Relaxed surfaces of Ga7Ru8Ta2Ge (Amm2)

Miller indices refer to the conventional cell with roughly a = 4.4 Å, b = 4.4 Å, c = 27.1 Å. A slab's termination, or an adsorbate's site, needn't be the most stable one. Unless it was free, the lattice is the bulk crystal's, which may come from another functional.

A (001) slab (7 Ga, 1 Ge, 8 Ru and 2 Ta atoms), relaxed in r2SCAN with the first 7 atoms held:
18
Lattice="4.3716 0 0 0 4.3794 0 0 0 26.6578" pbc="T T F"
Ta 2.186 2.19 10.436
Ru 2.186 0 11.879
Ru 0 2.19 11.88
Ga 0 0 13.361
Ga 2.186 2.19 13.363
Ru 2.186 0 14.818
Ru 0 2.19 14.82
Ge 2.186 2.19 7.457
Ga 0 0 7.57
Ru 2.186 0 8.801
Ru 0 2.19 8.8
Ga 0 0 10.401
Ga 0 0 16.317
Ta 2.186 2.19 16.291
Ru 2.186 0 17.941
Ru 0 2.19 17.942
Ga 0 0 19.177
Ga 2.186 2.19 19.18

A (001) slab (7 Ga, 1 Ge, 8 Ru and 2 Ta atoms), relaxed in r2SCAN with the first 12 atoms held:
18
Lattice="4.3716 0 0 0 4.3794 0 0 0 26.6578" pbc="T T F"
Ga 0 0 6.23
Ga 2.186 2.19 6.228
Ru 2.186 0 7.467
Ru 0 2.19 7.465
Ga 0 0 9.091
Ta 2.186 2.19 9.117
Ru 2.186 0 10.589
Ru 0 2.19 10.588
Ga 0 0 12.047
Ga 2.186 2.19 12.045
Ru 2.186 0 13.528
Ru 0 2.19 13.528
Ga 0 0 15.004
Ta 2.186 2.19 15.013
Ru 2.186 0 16.622
Ru 0 2.19 16.623
Ga 0 0 17.846
Ge 2.186 2.19 17.985

A (001) slab with H added as an adsorbate (14 Ga, 2 Ge, 1 H, 16 Ru and 4 Ta atoms), relaxed in r2SCAN with the first 24 atoms held:
37
Lattice="4.3716 4.3794 0 -4.3716 4.3794 0 0 0 26.6578" pbc="T T F"
Ga 0 0 6.23
Ga -2.186 2.19 6.228
Ga 2.186 2.19 6.228
Ga 0 4.379 6.23
Ru 0 2.19 7.465
Ru -2.186 4.379 7.467
Ru 2.186 4.379 7.467
Ru 0 6.569 7.465
Ga 0 0 9.091
Ta -2.186 2.19 9.117
Ta 2.186 2.19 9.117
Ga 0 4.379 9.091
Ru 0 2.19 10.588
Ru -2.186 4.379 10.589
Ru 2.186 4.379 10.589
Ru 0 6.569 10.588
Ga 0 0 12.047
Ga -2.186 2.19 12.045
Ga 2.186 2.19 12.045
Ga 0 4.379 12.047
Ru 0 2.19 13.528
Ru -2.186 4.379 13.528
Ru 2.186 4.379 13.528
Ru 0 6.569 13.528
Ga 0 0 15.008
Ta -2.186 2.19 15.006
Ta 2.186 2.189 14.994
Ga 0 4.379 15.008
Ru 0.014 2.189 16.638
Ru -2.186 4.395 16.637
Ru 2.186 4.364 16.637
Ru -0.014 6.568 16.638
Ga -4.371 4.379 17.853
Ga 0 4.379 17.853
Ge -2.186 2.19 17.964
Ge 2.186 2.191 17.991
H 2.186 2.191 19.522

A (001) slab with H added as an adsorbate (14 Ga, 2 Ge, 1 H, 16 Ru and 4 Ta atoms), relaxed in r2SCAN with the first 24 atoms held:
37
Lattice="4.3716 4.3794 0 -4.3716 4.3794 0 0 0 26.6578" pbc="T T F"
Ge -2.186 2.19 6.207
Ge 2.186 2.19 6.207
Ga 0 0 6.32
Ga 0 4.379 6.32
Ru 0 2.19 7.55
Ru 0 6.569 7.55
Ru -2.186 4.379 7.551
Ru 2.186 4.379 7.551
Ga 0 0 9.151
Ta -2.186 2.19 9.186
Ta 2.186 2.19 9.186
Ga 0 4.379 9.151
Ru 0 2.19 10.63
Ru -2.186 4.379 10.629
Ru 2.186 4.379 10.629
Ru 0 6.569 10.63
Ga 0 0 12.111
Ga -2.186 2.19 12.113
Ga 2.186 2.19 12.113
Ga 0 4.379 12.111
Ru 0 2.19 13.57
Ru -2.186 4.379 13.568
Ru 2.186 4.379 13.568
Ru 0 6.569 13.57
Ta -2.186 2.19 15.04
Ta 2.186 2.19 15.04
Ga 0 0 15.111
Ga 0 4.379 15.078
Ru 0 2.177 16.683
Ru -2.199 4.379 16.683
Ru 2.199 4.379 16.682
Ru 0 6.582 16.683
Ga -2.185 2.19 17.909
Ga 2.186 2.19 17.909
Ga 0 4.379 17.893
Ga 0 0 18.191
H 0 0 19.75

A (001) slab with CO added as an adsorbate (1 C, 14 Ga, 2 Ge, 1 O, 16 Ru and 4 Ta atoms), relaxed in r2SCAN with the first 24 atoms held:
38
Lattice="4.3716 4.3794 0 -4.3716 4.3794 0 0 0 26.6578" pbc="T T F"
Ga 0 0 6.23
Ga -2.186 2.19 6.228
Ga 2.186 2.19 6.228
Ga 0 4.379 6.23
Ru 0 2.19 7.465
Ru -2.186 4.379 7.467
Ru 2.186 4.379 7.467
Ru 0 6.569 7.465
Ga 0 0 9.091
Ta -2.186 2.19 9.117
Ta 2.186 2.19 9.117
Ga 0 4.379 9.091
Ru 0 2.19 10.588
Ru -2.186 4.379 10.589
Ru 2.186 4.379 10.589
Ru 0 6.569 10.588
Ga 0 0 12.047
Ga -2.186 2.19 12.045
Ga 2.186 2.19 12.045
Ga 0 4.379 12.047
Ru 0 2.19 13.528
Ru -2.186 4.379 13.528
Ru 2.186 4.379 13.528
Ru 0 6.569 13.528
Ga 0 0 15.003
Ta -2.186 2.19 15.013
Ta 2.186 2.19 15.013
Ga 0 4.379 15.008
Ru 0 2.171 16.624
Ru -2.203 4.379 16.623
Ru 2.204 4.379 16.623
Ru 0 6.588 16.624
Ga 0 4.379 17.825
Ga 0.001 0 17.909
Ge -2.185 2.189 17.994
Ge 2.186 2.19 17.993
C -0.003 8.754 19.988
O 4.362 4.371 21.12

A (001) slab with CO added as an adsorbate (1 C, 14 Ga, 2 Ge, 1 O, 16 Ru and 4 Ta atoms), relaxed in r2SCAN with the first 24 atoms held:
38
Lattice="4.3716 4.3794 0 -4.3716 4.3794 0 0 0 26.6578" pbc="T T F"
Ge -2.186 2.19 6.207
Ge 2.186 2.19 6.207
Ga 0 0 6.32
Ga 0 4.379 6.32
Ru 0 2.19 7.55
Ru 0 6.569 7.55
Ru -2.186 4.379 7.551
Ru 2.186 4.379 7.551
Ga 0 0 9.151
Ta -2.186 2.19 9.186
Ta 2.186 2.19 9.186
Ga 0 4.379 9.151
Ru 0 2.19 10.63
Ru -2.186 4.379 10.629
Ru 2.186 4.379 10.629
Ru 0 6.569 10.63
Ga 0 0 12.111
Ga -2.186 2.19 12.113
Ga 2.186 2.19 12.113
Ga 0 4.379 12.111
Ru 0 2.19 13.57
Ru -2.186 4.379 13.568
Ru 2.186 4.379 13.568
Ru 0 6.569 13.57
Ta -2.186 2.19 15.038
Ta 2.186 2.19 15.038
Ga 0 0 15.073
Ga 0 4.379 15.072
Ru 0 2.172 16.695
Ru -2.203 4.379 16.694
Ru 2.204 4.379 16.694
Ru 0 6.587 16.695
Ga -2.186 2.19 17.924
Ga 2.186 2.19 17.924
Ga 0 4.379 17.903
Ga 0 0 18.01
C 0.004 8.75 20.049
O 0.006 8.742 21.189

A (001) slab with CO added as an adsorbate (1 C, 14 Ga, 2 Ge, 1 O, 16 Ru and 4 Ta atoms), relaxed in r2SCAN with the first 24 atoms held:
38
Lattice="4.3716 4.3794 0 -4.3716 4.3794 0 0 0 26.6578" pbc="T T F"
Ge -2.186 2.19 6.207
Ge 2.186 2.19 6.207
Ga 0 0 6.32
Ga 0 4.379 6.32
Ru 0 2.19 7.55
Ru 0 6.569 7.55
Ru -2.186 4.379 7.551
Ru 2.186 4.379 7.551
Ga 0 0 9.151
Ta -2.186 2.19 9.186
Ta 2.186 2.19 9.186
Ga 0 4.379 9.151
Ru 0 2.19 10.63
Ru -2.186 4.379 10.629
Ru 2.186 4.379 10.629
Ru 0 6.569 10.63
Ga 0 0 12.111
Ga -2.186 2.19 12.113
Ga 2.186 2.19 12.113
Ga 0 4.379 12.111
Ru 0 2.19 13.57
Ru -2.186 4.379 13.568
Ru 2.186 4.379 13.568
Ru 0 6.569 13.57
Ta -2.128 2.19 15.046
Ta 2.128 2.19 15.046
Ga 0 0.048 15.079
Ga 0 4.332 15.079
Ru 0 6.569 16.594
Ru -2.186 4.379 16.667
Ru 2.186 4.379 16.667
Ga 0 4.555 17.962
Ga -2.007 6.569 17.99
Ga 2.007 6.569 17.99
Ga 0 8.583 17.962
Ru 0 2.19 18.197
C 0 2.19 20.034
O 0 2.19 21.189

A (001) slab (14 Ga, 2 Ge, 16 Ru and 4 Ta atoms), relaxed in HSE06+D4 with the first 24 atoms held:
36
Lattice="4.3716 4.3794 0 -4.3716 4.3794 0 0 0 26.6578" pbc="T T F"
Ga 0 0 6.23
Ga -2.186 2.19 6.228
Ga 2.186 2.19 6.228
Ga 0 4.379 6.23
Ru 0 2.19 7.465
Ru -2.186 4.379 7.467
Ru 2.186 4.379 7.467
Ru 0 6.569 7.465
Ga 0 0 9.091
Ta -2.186 2.19 9.117
Ta 2.186 2.19 9.117
Ga 0 4.379 9.091
Ru 0 2.19 10.588
Ru -2.186 4.379 10.589
Ru 2.186 4.379 10.589
Ru 0 6.569 10.588
Ga 0 0 12.047
Ga -2.186 2.19 12.045
Ga 2.186 2.19 12.045
Ga 0 4.379 12.047
Ru 0 2.19 13.528
Ru -2.186 4.379 13.528
Ru 2.186 4.379 13.528
Ru 0 6.569 13.528
Ga 0 0 14.956
Ta -2.186 2.19 14.967
Ta 2.186 2.19 14.967
Ga 0 4.379 14.956
Ru 0 2.19 16.572
Ru -2.186 4.379 16.57
Ru 2.186 4.379 16.57
Ru 0 6.569 16.572
Ga 0 0 17.795
Ga 0 4.379 17.795
Ge -2.186 2.19 17.888
Ge 2.186 2.19 17.888

A (001) slab with H added as an adsorbate (14 Ga, 2 Ge, 1 H, 16 Ru and 4 Ta atoms), relaxed in HSE06+D4 with the first 24 atoms held:
37
Lattice="4.3716 4.3794 0 -4.3716 4.3794 0 0 0 26.6578" pbc="T T F"
Ga 0 0 6.23
Ga -2.186 2.19 6.228
Ga 2.186 2.19 6.228
Ga 0 4.379 6.23
Ru 0 2.19 7.465
Ru -2.186 4.379 7.467
Ru 2.186 4.379 7.467
Ru 0 6.569 7.465
Ga 0 0 9.091
Ta -2.186 2.19 9.117
Ta 2.186 2.19 9.117
Ga 0 4.379 9.091
Ru 0 2.19 10.588
Ru -2.186 4.379 10.589
Ru 2.186 4.379 10.589
Ru 0 6.569 10.588
Ga 0 0 12.047
Ga -2.186 2.19 12.045
Ga 2.186 2.19 12.045
Ga 0 4.379 12.047
Ru 0 2.19 13.528
Ru -2.186 4.379 13.528
Ru 2.186 4.379 13.528
Ru 0 6.569 13.528
Ga 0 0 14.958
Ta -2.186 2.19 14.969
Ta 2.186 2.19 14.962
Ga 0 4.38 14.958
Ru 0.014 2.19 16.578
Ru -2.186 4.395 16.577
Ru 2.186 4.364 16.578
Ru -0.014 6.57 16.578
Ga 0 0.001 17.785
Ga 0 4.38 17.785
Ge -2.186 2.19 17.88
Ge 2.186 2.19 17.92
H -2.186 6.565 19.454

A (001) slab with CO added as an adsorbate (1 C, 14 Ga, 2 Ge, 1 O, 16 Ru and 4 Ta atoms), relaxed in HSE06+D4 with the first 24 atoms held:
38
Lattice="4.3716 4.3794 0 -4.3716 4.3794 0 0 0 26.6578" pbc="T T F"
Ga 0 0 6.23
Ga -2.186 2.19 6.228
Ga 2.186 2.19 6.228
Ga 0 4.379 6.23
Ru 0 2.19 7.465
Ru -2.186 4.379 7.467
Ru 2.186 4.379 7.467
Ru 0 6.569 7.465
Ga 0 0 9.091
Ta -2.186 2.19 9.117
Ta 2.186 2.19 9.117
Ga 0 4.379 9.091
Ru 0 2.19 10.588
Ru -2.186 4.379 10.589
Ru 2.186 4.379 10.589
Ru 0 6.569 10.588
Ga 0 0 12.047
Ga -2.186 2.19 12.045
Ga 2.186 2.19 12.045
Ga 0 4.379 12.047
Ru 0 2.19 13.528
Ru -2.186 4.379 13.528
Ru 2.186 4.379 13.528
Ru 0 6.569 13.528
Ga 0 0 14.955
Ta -2.186 2.19 14.974
Ta 2.186 2.19 14.974
Ga 0 4.379 14.959
Ru 0 2.174 16.571
Ru -2.201 4.379 16.569
Ru 2.201 4.379 16.57
Ru 0 6.585 16.57
Ga 0 0 17.828
Ga 0 4.379 17.778
Ge -2.186 2.19 17.908
Ge 2.186 2.189 17.908
C 4.367 4.376 19.965
O 4.364 4.373 21.089
